Relaxed surfaces of Y2Pd3Ga4 (Pbcn)

Miller indices refer to the conventional cell with roughly a = 7.6 Å, b = 5.7 Å, c = 14.9 Å. A slab's termination, or an adsorbate's site, needn't be the most stable one. Unless it was free, the lattice is the bulk crystal's, which may come from another functional.

A (110) slab (32 Ga, 24 Pd and 16 Y atoms), relaxed in RPBE with the first 36 atoms held:
72
Lattice="9.6569 0 0 0 15.208 0 0 0 22.946" pbc="T T F"
Y 6.992 2.15 9.627
Y 2.163 5.454 9.627
Ga 0.393 2.86 9.971
Ga 5.222 4.744 9.971
Pd 0.049 7.935 10.049
Pd 4.877 14.877 10.049
Pd 9.545 0.331 10.265
Pd 4.716 7.273 10.265
Y 3.376 2.15 10.534
Y 8.205 5.454 10.534
Ga 7.114 8.636 10.479
Ga 2.286 14.176 10.479
Ga 9.567 10.464 10.618
Ga 4.738 12.348 10.618
Ga 2.525 8.636 10.658
Pd 2.333 11.406 10.666
Pd 7.161 11.406 10.666
Ga 7.353 14.176 10.658
Ga 5.762 1.032 12.288
Ga 8.378 2.86 12.328
Pd 1.127 3.802 12.28
Pd 5.955 3.802 12.28
Ga 3.549 4.744 12.328
Ga 0.934 6.572 12.288
Y 4.911 9.754 12.412
Y 0.083 13.058 12.412
Ga 1.173 1.032 12.467
Ga 6.002 6.572 12.467
Pd 8.4 7.935 12.681
Pd 3.571 14.877 12.681
Pd 8.239 0.331 12.897
Pd 3.41 7.273 12.897
Ga 7.894 10.464 12.975
Ga 3.066 12.348 12.975
Y 1.296 9.754 13.319
Y 6.124 13.058 13.319
Ga 1.714 2.902 7.616
Ga 6.542 4.702 7.616
Ga 9.255 1.098 7.653
Ga 4.427 6.506 7.653
Ga 4.771 0.962 7.774
Ga 9.6 6.642 7.774
Y 8.55 9.669 7.872
Y 3.721 13.143 7.872
Pd 4.205 3.474 7.958
Pd 9.033 4.13 7.958
Pd 2.267 7.997 8.139
Ga 1.767 10.607 8.146
Ga 6.595 12.205 8.146
Pd 7.096 14.815 8.139
Pd 2.171 0.365 8.293
Pd 6.999 7.239 8.293
Y 4.797 9.69 8.64
Y 9.626 13.122 8.64
Y 3.49 2.086 14.306
Y 8.319 5.518 14.306
Pd 6.117 7.969 14.653
Pd 1.288 14.843 14.653
Pd 6.02 0.393 14.807
Ga 6.521 3.003 14.8
Ga 1.692 4.601 14.8
Pd 1.192 7.211 14.807
Pd 4.083 11.078 14.988
Pd 8.911 11.734 14.988
Y 9.395 2.065 15.074
Y 4.566 5.539 15.074
Ga 3.516 8.566 15.172
Ga 8.344 14.246 15.172
Ga 8.689 8.702 15.293
Ga 6.573 10.506 15.33
Ga 1.745 12.306 15.33
Ga 3.86 14.11 15.293

A (110) slab with O added as an adsorbate (32 Ga, 1 O, 24 Pd and 16 Y atoms), relaxed in RPBE with the first 36 atoms held:
73
Lattice="9.6569 0 0 0 15.208 0 0 0 22.946" pbc="T T F"
Ga 9.255 1.098 6.403
Ga 1.714 2.902 6.366
Ga 6.542 4.702 6.366
Ga 4.427 6.506 6.403
Ga 4.771 0.962 6.524
Ga 9.6 6.642 6.524
Y 8.55 9.669 6.622
Y 3.721 13.143 6.622
Pd 4.205 3.474 6.708
Pd 9.033 4.13 6.708
Pd 2.267 7.997 6.889
Ga 1.767 10.607 6.896
Ga 6.595 12.205 6.896
Pd 7.096 14.815 6.889
Pd 2.171 0.365 7.043
Pd 6.999 7.239 7.043
Y 4.797 9.69 7.39
Y 9.626 13.122 7.39
Y 6.992 2.15 8.377
Y 2.163 5.454 8.377
Ga 0.393 2.86 8.721
Ga 5.222 4.744 8.721
Pd 0.049 7.935 8.799
Pd 4.877 14.877 8.799
Pd 9.545 0.331 9.015
Pd 4.716 7.273 9.015
Ga 7.114 8.636 9.229
Ga 2.286 14.176 9.229
Y 3.376 2.15 9.284
Y 8.205 5.454 9.284
Ga 2.525 8.636 9.408
Ga 9.567 10.464 9.368
Pd 2.333 11.406 9.416
Pd 7.161 11.406 9.416
Ga 4.738 12.348 9.368
Ga 7.353 14.176 9.408
Pd 5.971 3.788 11.025
Ga 3.579 4.717 10.967
Ga 5.709 1.077 11.086
Ga 8.397 2.931 11.143
Pd 1.174 3.819 11.118
Ga 0.877 6.511 11.075
Y 4.966 9.722 11.182
Y 0.154 13.078 11.19
Ga 1.128 1.093 11.291
Ga 5.948 6.538 11.251
Pd 8.328 7.892 11.435
Pd 3.491 14.909 11.428
Pd 8.19 0.337 11.587
Pd 3.351 7.242 11.598
Ga 8.018 10.465 11.639
Ga 3.2 12.329 11.648
Y 1.339 9.75 12.145
Y 6.171 13.04 12.144
Y 8.197 5.525 13.117
Y 3.43 2.103 13.206
Pd 6.114 7.946 13.442
Pd 1.292 14.831 13.448
Ga 6.509 2.972 13.464
Pd 6.033 0.387 13.573
Pd 1.194 7.165 13.576
Pd 4.135 11.052 13.716
Pd 8.975 11.685 13.715
Ga 1.278 4.561 13.781
Y 9.222 1.906 13.909
Y 4.346 5.535 13.857
Ga 3.541 8.552 13.922
Ga 8.364 14.184 13.922
Ga 8.712 8.686 14.039
Ga 6.64 10.479 14.031
Ga 1.82 12.298 14.028
Ga 3.885 14.084 14.016
O 3.104 3.89 14.366

A (110) slab with CO added as an adsorbate (1 C, 32 Ga, 1 O, 24 Pd and 16 Y atoms), relaxed in RPBE with the first 36 atoms held:
74
Lattice="9.6569 0 0 0 15.208 0 0 0 22.946" pbc="T T F"
Ga 9.255 1.098 6.403
Ga 1.714 2.902 6.366
Ga 6.542 4.702 6.366
Ga 4.427 6.506 6.403
Ga 4.771 0.962 6.524
Ga 9.6 6.642 6.524
Y 8.55 9.669 6.622
Y 3.721 13.143 6.622
Pd 4.205 3.474 6.708
Pd 9.033 4.13 6.708
Pd 2.267 7.997 6.889
Ga 1.767 10.607 6.896
Ga 6.595 12.205 6.896
Pd 7.096 14.815 6.889
Pd 2.171 0.365 7.043
Pd 6.999 7.239 7.043
Y 4.797 9.69 7.39
Y 9.626 13.122 7.39
Y 6.992 2.15 8.377
Y 2.163 5.454 8.377
Ga 0.393 2.86 8.721
Ga 5.222 4.744 8.721
Pd 0.049 7.935 8.799
Pd 4.877 14.877 8.799
Pd 9.545 0.331 9.015
Pd 4.716 7.273 9.015
Ga 7.114 8.636 9.229
Ga 2.286 14.176 9.229
Y 3.376 2.15 9.284
Y 8.205 5.454 9.284
Ga 2.525 8.636 9.408
Ga 9.567 10.464 9.368
Pd 2.333 11.406 9.416
Pd 7.161 11.406 9.416
Ga 4.738 12.348 9.368
Ga 7.353 14.176 9.408
Pd 5.96 3.724 11.047
Pd 1.156 3.817 11.037
Ga 0.844 6.597 11.033
Ga 5.754 1.021 11.064
Ga 3.574 4.67 11.074
Ga 8.406 2.938 11.186
Y 4.975 9.684 11.18
Y 0.135 13.085 11.155
Ga 1.166 1.07 11.263
Ga 5.892 6.474 11.292
Pd 8.275 7.911 11.444
Pd 3.519 14.851 11.409
Pd 8.225 0.373 11.62
Pd 3.324 7.194 11.638
Ga 8.013 10.485 11.65
Ga 3.201 12.295 11.652
Y 1.32 9.797 12.119
Y 6.179 13.021 12.142
Y 3.55 2.02 13.137
Y 8.231 5.511 13.068
Ga 1.579 4.967 13.393
Pd 6.055 7.95 13.448
Pd 1.258 14.726 13.365
Ga 6.739 2.817 13.491
Pd 6.001 0.3 13.579
Pd 1.108 7.429 13.584
Pd 4.142 11.019 13.712
Pd 8.957 11.785 13.697
Ga 3.516 8.51 13.903
Ga 8.372 14.317 13.911
Y 0.078 2.128 13.966
Y 4.453 5.329 13.996
Ga 6.635 10.486 14.034
Ga 1.824 12.254 14.044
Ga 3.883 14.002 14.019
Ga 8.614 8.727 14.071
C 2.941 3.829 14.575
O 2.082 2.773 14.779

A (110) slab with CO added as an adsorbate (1 C, 32 Ga, 1 O, 24 Pd and 16 Y atoms), relaxed in RPBE with the first 36 atoms held:
74
Lattice="9.6569 0 0 0 15.208 0 0 0 22.946" pbc="T T F"
Ga 9.255 1.098 6.403
Ga 1.714 2.902 6.366
Ga 6.542 4.702 6.366
Ga 4.427 6.506 6.403
Ga 4.771 0.962 6.524
Ga 9.6 6.642 6.524
Y 8.55 9.669 6.622
Y 3.721 13.143 6.622
Pd 4.205 3.474 6.708
Pd 9.033 4.13 6.708
Pd 2.267 7.997 6.889
Ga 1.767 10.607 6.896
Ga 6.595 12.205 6.896
Pd 7.096 14.815 6.889
Pd 2.171 0.365 7.043
Pd 6.999 7.239 7.043
Y 4.797 9.69 7.39
Y 9.626 13.122 7.39
Y 6.992 2.15 8.377
Y 2.163 5.454 8.377
Ga 0.393 2.86 8.721
Ga 5.222 4.744 8.721
Pd 0.049 7.935 8.799
Pd 4.877 14.877 8.799
Pd 9.545 0.331 9.015
Pd 4.716 7.273 9.015
Ga 7.114 8.636 9.229
Ga 2.286 14.176 9.229
Y 3.376 2.15 9.284
Y 8.205 5.454 9.284
Ga 2.525 8.636 9.408
Ga 9.567 10.464 9.368
Pd 2.333 11.406 9.416
Pd 7.161 11.406 9.416
Ga 4.738 12.348 9.368
Ga 7.353 14.176 9.408
Ga 3.667 4.665 10.932
Pd 6.037 3.67 11.046
Ga 5.776 0.952 11.053
Ga 8.555 2.951 11.102
Ga 0.783 6.513 11.128
Ga 1.183 1.038 11.215
Y 4.961 9.663 11.197
Y 0.133 13.056 11.154
Pd 1.277 3.876 11.291
Ga 5.841 6.448 11.279
Pd 3.544 14.806 11.396
Pd 3.248 7.222 11.522
Pd 8.214 7.837 11.473
Pd 8.259 0.38 11.634
Ga 7.995 10.435 11.62
Ga 3.182 12.267 11.663
Y 1.28 9.78 12.104
Y 6.194 12.959 12.151
Y 7.972 5.443 13.144
Y 3.599 1.935 13.159
Ga 6.887 2.558 13.311
Pd 1.339 14.749 13.353
Pd 5.904 7.824 13.472
Pd 6.009 0.159 13.588
Pd 1.096 7.308 13.584
Pd 4.109 11.02 13.731
Pd 8.904 11.714 13.683
Y 3.741 5.516 13.839
Y 0.22 2.174 13.934
Ga 3.413 8.556 13.921
Ga 8.446 14.28 13.891
Ga 8.602 8.665 14.022
Ga 6.586 10.357 14.012
Ga 1.763 12.237 14.039
Ga 3.874 13.932 14.038
C 2.197 3.421 14.453
Ga 0.854 4.963 14.453
O 3.555 3.506 14.778

A (110) slab (32 Ga, 24 Pd and 16 Y atoms), relaxed in RPBE with the first 36 atoms held:
72
Lattice="9.6569 0 0 0 15.208 0 0 0 22.946" pbc="T T F"
Ga 9.255 1.098 6.403
Ga 1.714 2.902 6.366
Ga 6.542 4.702 6.366
Ga 4.427 6.506 6.403
Ga 4.771 0.962 6.524
Ga 9.6 6.642 6.524
Y 8.55 9.669 6.622
Y 3.721 13.143 6.622
Pd 4.205 3.474 6.708
Pd 9.033 4.13 6.708
Pd 2.267 7.997 6.889
Ga 1.767 10.607 6.896
Ga 6.595 12.205 6.896
Pd 7.096 14.815 6.889
Pd 2.171 0.365 7.043
Pd 6.999 7.239 7.043
Y 4.797 9.69 7.39
Y 9.626 13.122 7.39
Y 6.992 2.15 8.377
Y 2.163 5.454 8.377
Ga 0.393 2.86 8.721
Ga 5.222 4.744 8.721
Pd 0.049 7.935 8.799
Pd 4.877 14.877 8.799
Pd 9.545 0.331 9.015
Pd 4.716 7.273 9.015
Ga 7.114 8.636 9.229
Ga 2.286 14.176 9.229
Y 3.376 2.15 9.284
Y 8.205 5.454 9.284
Ga 2.525 8.636 9.408
Ga 9.567 10.464 9.368
Pd 2.333 11.406 9.416
Pd 7.161 11.406 9.416
Ga 4.738 12.348 9.368
Ga 7.353 14.176 9.408
Pd 5.807 3.794 11.05
Ga 5.724 1.089 11.071
Pd 0.974 3.824 11.052
Ga 0.9 6.524 11.069
Ga 1.118 1.098 11.248
Ga 8.215 2.954 11.204
Ga 3.386 4.651 11.198
Ga 5.959 6.523 11.244
Y 4.972 9.739 11.184
Y 0.144 13.076 11.181
Pd 8.336 7.891 11.431
Pd 3.5 14.932 11.428
Pd 8.199 0.356 11.596
Pd 3.373 7.253 11.597
Ga 8.022 10.473 11.654
Ga 3.194 12.348 11.651
Y 1.341 9.766 12.159
Y 6.167 13.051 12.161
Y 3.451 2.073 13.132
Y 8.29 5.532 13.121
Pd 6.133 7.922 13.432
Pd 1.305 14.9 13.429
Pd 6.042 0.417 13.571
Ga 6.471 3.042 13.591
Ga 1.646 4.566 13.592
Pd 1.213 7.195 13.57
Pd 4.125 11.08 13.717
Pd 8.957 11.74 13.717
Y 9.33 2.066 13.872
Y 4.508 5.544 13.858
Ga 3.562 8.547 13.907
Ga 8.394 14.273 13.902
Ga 8.708 8.688 14.043
Ga 6.635 10.465 14.034
Ga 1.806 12.356 14.022
Ga 3.88 14.132 14.044
